Relaxed surfaces of InNFH (P21)

Miller indices refer to the conventional cell with roughly a = 4.8 Å, b = 5.5 Å, c = 16.8 Å, beta = 89.8°. A slab's termination, or an adsorbate's site, needn't be the most stable one. Unless it was free, the lattice is the bulk crystal's, which may come from another functional.

A (100) slab (30 F, 30 H, 30 In and 30 N atoms), relaxed in r2SCAN+rVV10:
120
Lattice="5.4661 0 0 0 16.8435 0 0 0 30.1191" pbc="T T F"
H 5.342 0.923 6.913
N 0.318 0.864 7.824
F 0.608 14.122 7.779
F 0.59 4.388 7.911
F 0.542 10.9 8.027
F 0.441 7.611 8.066
In 5.466 15.982 8.842
In 0.224 2.514 9.075
In 0.265 12.644 9.321
H 2.758 2.132 9.393
In 0.242 5.877 9.427
H 2.797 5.861 9.358
H 2.829 9.276 9.432
H 2.821 12.718 9.391
In 0.262 9.264 9.476
N 2.093 2.329 10.144
N 4.803 14.464 10.114
F 1.858 16.002 10.07
N 2.22 5.845 10.203
N 2.203 12.718 10.205
N 4.876 4.048 10.307
N 2.234 9.267 10.265
F 4.534 0.752 10.357
N 4.933 7.552 10.542
N 4.909 11.01 10.461
H 5.446 14.598 10.901
H 5.461 3.976 11.144
In 2.915 4.06 11.133
In 2.971 14.372 11.244
In 2.971 7.531 11.293
H 0.032 11.047 11.297
In 2.963 10.998 11.291
H 0.056 7.537 11.377
In 2.575 0.802 11.531
H 0.041 0.991 11.859
N 0.687 0.872 12.645
F 3.633 2.546 12.63
F 0.935 14.218 12.585
N 3.367 15.962 12.561
F 1.222 4.22 12.667
F 3.993 5.786 12.655
F 4 9.338 12.718
F 3.908 12.671 12.653
F 1.375 7.551 12.777
F 1.316 10.999 12.772
H 2.73 15.858 13.353
In 5.265 16.058 13.616
In 0.268 2.43 14.002
In 0.197 5.794 14.125
H 2.749 5.767 14.155
In 0.199 9.319 14.195
H 2.751 9.332 14.204
In 0.204 12.786 14.155
H 2.767 12.838 14.219
H 2.776 2.132 14.362
N 2.162 5.786 14.996
N 2.166 9.313 15.045
N 2.165 12.827 15.048
N 4.842 14.557 15.003
F 1.825 16.047 15.048
F 4.558 0.807 15.071
N 2.109 2.296 15.116
N 4.898 4.026 15.071
N 4.899 7.54 15.074
N 4.895 11.067 15.124
H 0.043 14.722 15.757
H 0.034 4.015 15.9
H 0.018 7.521 15.915
In 2.932 7.534 15.924
In 2.937 4.067 15.964
H 0.016 11.087 15.964
In 2.93 11.059 15.994
In 3.001 14.424 16.117
In 2.532 0.795 16.503
H 5.463 0.995 16.766
F 4.049 5.854 17.347
F 4.108 9.303 17.342
F 1.267 7.516 17.401
F 3.668 2.635 17.534
F 1.174 4.183 17.466
F 1.26 11.068 17.465
F 3.955 12.633 17.452
F 0.9 14.308 17.489
N 3.42 15.982 17.474
N 0.634 0.891 17.558
H 2.774 15.863 18.26
In 5.309 16.052 18.588
H 2.789 9.317 18.742
H 2.765 5.806 18.822
In 0.23 5.855 18.828
In 0.238 9.322 18.826
In 0.238 2.481 18.875
In 0.182 12.793 18.986
H 2.728 12.877 18.975
H 2.713 2.255 19.218
N 2.2 9.302 19.577
N 2.176 5.843 19.658
N 2.143 12.805 19.812
F 1.801 16.101 19.763
N 4.936 4.135 19.914
N 4.967 7.586 19.854
N 4.953 11.008 19.916
F 4.591 0.851 20.05
N 2.07 2.389 20.005
N 4.826 14.524 19.975
In 2.995 7.589 20.643
H 0.088 4.136 20.728
H 0.096 7.577 20.687
In 2.975 10.976 20.692
H 0.025 14.721 20.727
In 2.998 4.21 20.798
H 0.064 10.992 20.761
In 2.957 14.34 21.044
In 2.732 0.871 21.277
F 3.275 5.953 22.092
F 3.174 9.242 22.053
F 3.323 12.465 22.208
F 3.341 2.732 22.34
N 3.051 15.99 22.295
H 2.609 15.931 23.206

A (10-1) slab (30 F, 30 H, 30 In and 30 N atoms), relaxed in r2SCAN+rVV10 with the first 68 atoms held:
120
Lattice="5.4661 0 0 0 17.5075 0 0 0 30.321" pbc="T T F"
N 2.123 14.886 11.642
In 2.492 2.454 11.691
F 1.156 6.032 11.756
In 0.168 11.285 11.761
H 2.72 11.298 11.774
H 5.442 2.7 11.888
H 5.453 16.873 11.86
F 3.643 4.461 12.182
N 4.86 13.211 12.209
In 2.943 16.715 12.223
N 2.131 11.525 12.576
N 0.605 2.805 12.681
In 0.158 7.961 12.709
H 2.709 7.971 12.718
In 2.891 13.448 13.026
H 5.442 13.438 13.017
N 3.338 1.097 13.054
N 4.864 9.884 13.159
In 0.21 4.694 13.512
N 2.127 8.198 13.526
F 0.91 16.947 13.553
H 2.709 1.202 13.847
H 2.72 4.536 13.875
In 5.226 1.447 14.043
In 2.901 10.124 13.974
H 5.453 10.111 13.961
F 3.889 15.376 13.978
N 4.856 6.523 14.092
F 1.249 13.842 14.496
N 2.063 4.868 14.577
H 5.445 6.749 14.894
In 2.893 6.798 14.909
F 4.002 12.155 14.895
F 4.501 3.392 14.976
F 1.768 1.81 15.345
F 1.269 10.554 15.426
In 0.16 15.911 15.412
H 2.712 15.96 15.427
N 4.796 0.334 15.744
F 3.982 8.867 15.825
N 2.123 16.186 16.229
In 2.492 3.755 16.278
F 1.156 7.333 16.343
In 0.168 12.585 16.347
H 5.453 0.666 16.446
H 2.72 12.598 16.36
H 5.442 4 16.474
In 2.943 0.508 16.809
F 3.643 5.762 16.768
N 4.86 14.511 16.795
N 2.131 12.825 17.162
N 0.605 4.105 17.267
In 0.158 9.262 17.295
H 2.709 9.272 17.304
N 3.338 2.397 17.64
In 2.891 14.748 17.612
H 5.442 14.738 17.603
N 4.864 11.185 17.745
F 0.91 0.74 18.139
In 0.21 5.995 18.098
N 2.127 9.498 18.112
H 2.709 2.502 18.433
H 2.72 5.836 18.461
H 5.453 11.411 18.547
In 5.226 2.747 18.63
In 2.901 11.424 18.56
F 3.889 16.677 18.565
N 4.856 7.824 18.679
H 5.204 1.281 7.151
F 0.5 4.97 7.269
H 5.091 9.204 7.903
N 0.234 1.482 8.013
N 4.44 8.435 8.058
H 2.601 6.817 8.157
In 0.071 6.738 8.464
In 0.119 3.387 8.805
F 0.483 15.562 8.898
N 2.094 6.974 9.033
H 2.651 3.065 9.245
In 5.412 0.129 9.499
In 3.12 8.782 9.64
N 4.765 5.153 9.659
N 1.98 3.478 9.896
F 0.724 12.553 9.986
In 2.769 5.413 10.311
F 4.453 2.093 10.501
H 5.282 5.233 10.535
F 3.996 10.51 10.454
F 1.822 0.484 10.654
F 1.355 9.252 10.795
In 0.217 14.535 10.764
H 2.734 14.678 10.845
N 4.799 16.524 11.144
F 4.048 7.537 11.235
F 1.315 15.173 19.086
N 2.066 6.185 19.177
H 0.001 8.032 19.476
F 4.088 13.457 19.526
In 2.95 8.174 19.557
F 4.555 4.718 19.667
F 1.72 3.109 19.82
H 2.549 17.476 19.787
F 1.263 12.199 19.867
In 0.036 17.297 20.01
F 3.457 10.156 20.335
N 4.713 1.723 20.425
N 2.032 0.048 20.662
In 0.387 13.927 20.681
In 2.679 5.073 20.822
H 5.384 2.137 21.076
N 4.827 15.735 21.288
F 3.216 7.147 21.423
In 2.852 1.814 21.516
In 2.804 15.971 21.857
H 5.334 15.892 22.164
N 2.967 3.719 22.308
N 1.707 14.275 22.263
H 2.358 13.505 22.418
F 3.233 0.232 23.052
H 2.471 3.921 23.17

A (10-2) slab (30 F, 30 H, 30 In and 30 N atoms), relaxed in r2SCAN+rVV10 with the first 42 atoms held:
120
Lattice="5.4661 0 0 0 19.359 0 0 0 26.728" pbc="T T F"
F 1.156 7.227 11.318
F 3.889 16.832 11.263
F 1.768 1.625 11.657
In 0.158 9.327 11.786
H 2.709 9.339 11.793
N 4.864 11.302 11.767
In 2.492 3.736 12.102
F 3.643 5.802 12.103
F 1.249 15.464 12.129
H 5.442 4.02 12.235
N 4.796 0.286 12.395
N 2.127 9.75 12.524
In 2.901 11.728 12.503
H 5.453 11.712 12.493
In 0.16 17.691 12.528
H 2.712 17.742 12.532
F 4.002 13.919 12.917
H 5.453 0.775 12.997
N 0.605 4.31 12.98
In 0.21 6.343 13.34
N 2.123 18.151 13.257
In 2.943 0.707 13.388
N 4.856 8.258 13.471
N 3.338 2.74 13.748
H 2.72 6.275 13.731
F 1.269 12.49 13.811
In 2.893 8.718 14.2
H 5.445 8.667 14.196
In 0.168 14.681 14.225
H 2.72 14.697 14.235
N 4.86 16.659 14.204
N 2.063 6.764 14.333
H 2.709 3.03 14.493
F 0.91 1.248 14.625
In 5.226 3.314 14.626
F 3.982 10.945 14.599
In 2.891 17.082 14.942
H 5.442 17.07 14.935
N 2.131 15.107 14.961
F 4.501 5.424 15.072
F 3.889 19.182 15.41
F 1.156 9.577 15.465
H 5.069 9.393 6.801
H 0.003 17.22 6.854
F 2.457 19.055 7.041
N 4.416 8.687 7.138
F 0.507 5.118 7.22
N 4.793 16.601 7.299
H 2.579 7.152 7.633
H 5.447 1.572 7.914
F 3.587 2.999 7.972
In 0.05 7.147 7.95
F 0.7 13.148 8.059
H 2.828 15.113 8.281
In 2.48 1.305 8.364
N 2.07 7.518 8.443
In 0.319 15.25 8.488
In 3.386 17.524 8.481
In 3.114 9.419 8.601
N 0.533 1.896 8.707
N 2.335 15.735 8.931
In 0.073 3.983 9.041
F 4.016 11.281 8.97
H 2.638 3.883 9.54
N 4.726 5.889 9.482
F 1.365 10.164 9.595
N 3.506 19.343 9.584
In 0.188 12.352 10.046
N 1.941 4.333 10.137
In 2.738 6.315 10.066
H 2.752 12.42 10.089
N 4.907 14.365 10.184
H 5.252 6.171 10.308
F 4.05 8.568 10.435
H 2.891 19.161 10.379
In 5.28 0.855 10.465
F 0.864 18.268 10.455
F 4.438 2.986 10.821
N 2.153 12.824 10.816
In 2.943 14.832 10.837
H 0.005 14.721 10.958
H 2.738 11.688 15.77
F 1.705 4.064 15.907
In 0.21 11.577 15.891
N 4.886 13.585 15.912
In 2.547 6.195 16.263
H 0.158 7.248 16.349
F 3.597 8.141 16.273
F 1.317 17.841 16.293
H 2.519 0.879 16.42
N 2.174 12.043 16.544
N 4.675 2.717 16.591
H 0.019 13.989 16.639
In 0.005 0.735 16.662
In 2.921 14.057 16.682
N 0.773 7.066 17.144
F 4.098 16.245 17.133
N 1.993 1.161 17.246
H 5.371 3.167 17.188
In 2.806 3.067 17.687
N 5.068 10.674 17.797
F 1.283 15.128 17.758
N 3.267 5.154 18.021
In 0.381 16.99 18.127
In 0.652 8.885 18.247
In 3.052 11.159 18.24
N 4.803 18.891 18.285
In 5.213 5.745 18.364
H 0.095 11.296 18.447
F 3.433 13.261 18.669
F 0.854 4.051 18.756
H 2.714 5.478 18.814
In 2.783 19.262 18.778
H 5.312 19.257 19.095
N 2.06 9.808 19.429
F 3.24 1.932 19.508
N 1.683 17.722 19.59
F 5.19 7.354 19.687
H 2.736 9.189 19.874
H 2.336 17.016 19.927

A (001) slab (10 F, 10 H, 10 In and 10 N atoms), relaxed in r2SCAN+rVV10:
40
Lattice="4.7672 0 0 0 5.4661 0 0 0 29.4993" pbc="T T F"
H 4.449 2.461 6.195
N 0.05 1.803 6.88
F 2.201 4.241 7.246
In 3.493 0.344 7.444
In 0.626 2.855 8.629
H 0.8 5.382 8.836
F 2.3 1.377 8.936
N 4.698 4.849 8.896
N 4.711 2.134 10.562
H 3.862 2.703 10.637
F 2.34 4.023 10.604
In 3.906 0.137 10.739
F 2.389 0.969 12.156
In 1.092 2.935 12.17
N 0.001 4.775 12.471
H 0.78 5.417 12.619
H 3.155 2.724 13.743
N 2.353 3.35 13.841
F 4.754 1.756 13.869
In 3.421 5.229 14.008
In 1.364 2.496 15.491
F 0.03 4.489 15.63
N 2.432 0.617 15.658
H 1.63 5.457 15.756
H 4.004 2.684 16.881
N 0.016 2.042 17.028
In 3.692 0.202 17.33
F 2.395 3.702 17.343
In 0.878 2.87 18.76
F 2.444 1.29 18.895
N 0.073 4.867 18.937
H 0.923 5.436 18.863
N 0.086 2.116 20.603
F 2.485 4.11 20.563
H 3.984 2.649 20.663
In 4.158 0.122 20.871
In 1.291 3.077 22.055
F 2.583 1.508 22.253
N 4.734 4.536 22.619
H 0.335 5.194 23.305

A (100) slab (50 F, 50 H, 50 In and 50 N atoms), relaxed in r2SCAN+rVV10 with the first 80 atoms held:
200
Lattice="5.4661 0 0 0 16.8435 0 0 0 39.6535" pbc="T T F"
F 4.501 0.816 15.098
N 2.063 2.345 15.115
N 4.856 4.07 15.1
N 4.864 7.558 15.116
N 4.86 11.018 15.109
H 5.453 14.636 15.77
H 5.445 4.069 15.933
H 5.453 7.558 15.95
H 5.442 11.016 15.947
In 2.893 4.112 15.961
In 2.901 7.567 15.966
In 2.891 11.023 15.959
In 2.943 14.385 16.076
In 2.492 0.811 16.449
H 5.442 0.993 16.704
F 3.982 5.854 17.405
F 4.002 9.27 17.406
F 3.889 12.62 17.401
F 0.91 14.247 17.419
N 3.338 15.977 17.39
N 0.605 0.879 17.496
F 3.643 2.609 17.467
F 1.156 4.236 17.486
F 1.269 7.586 17.48
F 1.249 11.002 17.481
H 2.709 15.862 18.182
In 5.226 16.045 18.438
In 0.21 2.47 18.811
In 0.158 5.833 18.927
H 2.709 5.84 18.939
In 0.168 9.289 18.92
H 2.72 9.298 18.936
In 0.16 12.744 18.925
H 2.712 12.787 18.954
H 2.72 2.219 19.117
N 2.127 5.838 19.778
N 2.131 9.298 19.77
N 2.123 12.786 19.787
N 4.796 14.51 19.771
F 1.768 16.04 19.789
F 4.501 0.818 19.865
N 2.063 2.348 19.882
N 4.856 4.072 19.867
N 4.864 7.56 19.884
N 4.86 11.02 19.876
H 5.453 14.639 20.537
In 2.893 4.114 20.728
H 5.445 4.072 20.7
In 2.901 7.569 20.733
H 5.453 7.56 20.717
In 2.891 11.025 20.726
H 5.442 11.018 20.715
In 2.943 14.388 20.843
In 2.492 0.813 21.216
H 5.442 0.996 21.472
F 3.643 2.611 22.234
F 3.982 5.856 22.172
F 1.269 7.588 22.248
F 4.002 9.272 22.173
F 1.249 11.005 22.248
F 3.889 12.622 22.168
F 0.91 14.25 22.186
N 3.338 15.98 22.157
N 0.605 0.881 22.263
F 1.156 4.238 22.253
H 2.709 15.865 22.949
In 5.226 16.047 23.205
In 0.21 2.473 23.578
In 0.158 5.835 23.694
H 2.709 5.842 23.706
In 0.168 9.291 23.687
H 2.72 9.3 23.704
In 0.16 12.746 23.693
H 2.712 12.789 23.721
H 2.72 2.222 23.884
N 2.127 5.84 24.545
N 2.131 9.3 24.537
N 4.796 14.513 24.538
N 2.123 12.788 24.554
F 1.768 16.042 24.556
H 5.299 0.937 6.928
N 0.276 0.875 7.839
F 0.558 14.139 7.777
F 0.552 4.384 7.919
F 0.426 7.612 8.043
F 0.507 10.916 8.009
In 5.416 15.993 8.853
In 0.171 2.518 9.096
In 0.215 12.655 9.31
H 2.704 2.137 9.415
In 0.198 5.884 9.415
H 2.752 5.876 9.378
In 0.218 9.27 9.443
H 2.783 9.267 9.418
H 2.769 12.749 9.375
N 4.754 14.471 10.116
F 1.806 16.017 10.088
N 2.041 2.336 10.167
N 2.167 5.857 10.217
N 2.183 9.272 10.247
N 2.154 12.739 10.192
N 4.823 4.065 10.314
F 4.487 0.768 10.374
N 4.859 11.011 10.434
N 4.874 7.562 10.502
H 5.396 14.601 10.904
In 2.862 4.072 11.141
H 5.41 4 11.151
In 2.921 14.387 11.246
H 0.001 7.549 11.334
In 2.926 7.549 11.294
In 2.91 11.01 11.255
H 5.447 11.043 11.272
In 2.527 0.813 11.559
H 5.459 1.003 11.886
F 3.598 2.573 12.646
F 3.872 12.652 12.634
F 0.897 14.226 12.582
N 3.334 15.969 12.571
N 0.637 0.888 12.674
F 1.176 4.232 12.682
F 3.959 5.841 12.669
F 3.96 9.298 12.691
F 1.266 10.998 12.738
F 1.289 7.577 12.762
H 2.696 15.861 13.361
In 5.236 16.053 13.636
In 0.211 2.462 14.02
In 0.158 5.827 14.146
In 0.153 12.749 14.135
H 2.715 5.831 14.167
In 0.17 9.288 14.156
H 2.725 9.298 14.173
H 2.714 12.791 14.175
H 2.716 2.2 14.344
N 2.124 5.834 15.004
N 2.129 9.296 15.005
N 2.117 12.786 15.007
N 4.798 14.521 14.992
F 1.763 16.043 15.008
F 4.496 0.815 24.645
N 4.85 4.072 24.647
N 4.862 7.563 24.649
N 4.857 11.024 24.65
N 2.065 2.337 24.661
H 5.449 14.658 25.309
In 2.886 4.109 25.518
H 5.447 4.067 25.479
In 2.903 7.57 25.497
H 5.458 7.56 25.481
In 2.891 11.031 25.508
H 5.448 11.028 25.487
In 2.944 14.396 25.633
In 2.503 0.805 26.017
H 5.429 0.997 26.292
F 3.999 5.86 26.916
F 4.022 9.281 26.892
F 1.139 4.206 27.019
F 1.227 7.561 26.963
F 1.226 11.017 26.984
F 3.909 12.626 26.972
F 0.865 14.285 27.007
N 3.37 15.97 26.979
N 0.601 0.889 27.083
F 3.63 2.632 27.072
H 2.726 15.855 27.768
In 5.261 16.045 28.094
H 2.734 9.309 28.319
In 0.188 2.471 28.407
In 0.177 5.848 28.398
H 2.714 5.815 28.382
In 0.193 9.31 28.359
In 0.129 12.786 28.513
H 2.677 12.858 28.503
H 2.663 2.258 28.749
N 2.126 5.847 29.219
N 2.141 9.296 29.152
N 2.09 12.793 29.339
F 1.753 16.09 29.28
N 4.916 7.586 29.407
N 4.9 11.001 29.436
N 2.021 2.388 29.538
N 4.887 4.119 29.461
N 4.774 14.522 29.486
F 4.539 0.841 29.565
H 0.05 7.591 30.236
In 2.951 7.588 30.211
In 2.931 10.975 30.238
H 5.437 14.721 30.239
H 0.036 4.11 30.278
In 2.948 4.203 30.344
H 0.019 10.982 30.276
In 2.904 14.34 30.557
In 2.683 0.865 30.8
F 3.241 5.942 31.645
F 3.159 9.246 31.611
F 3.285 12.474 31.735
N 3.009 15.983 31.815
F 3.291 2.719 31.877
H 2.566 15.921 32.725
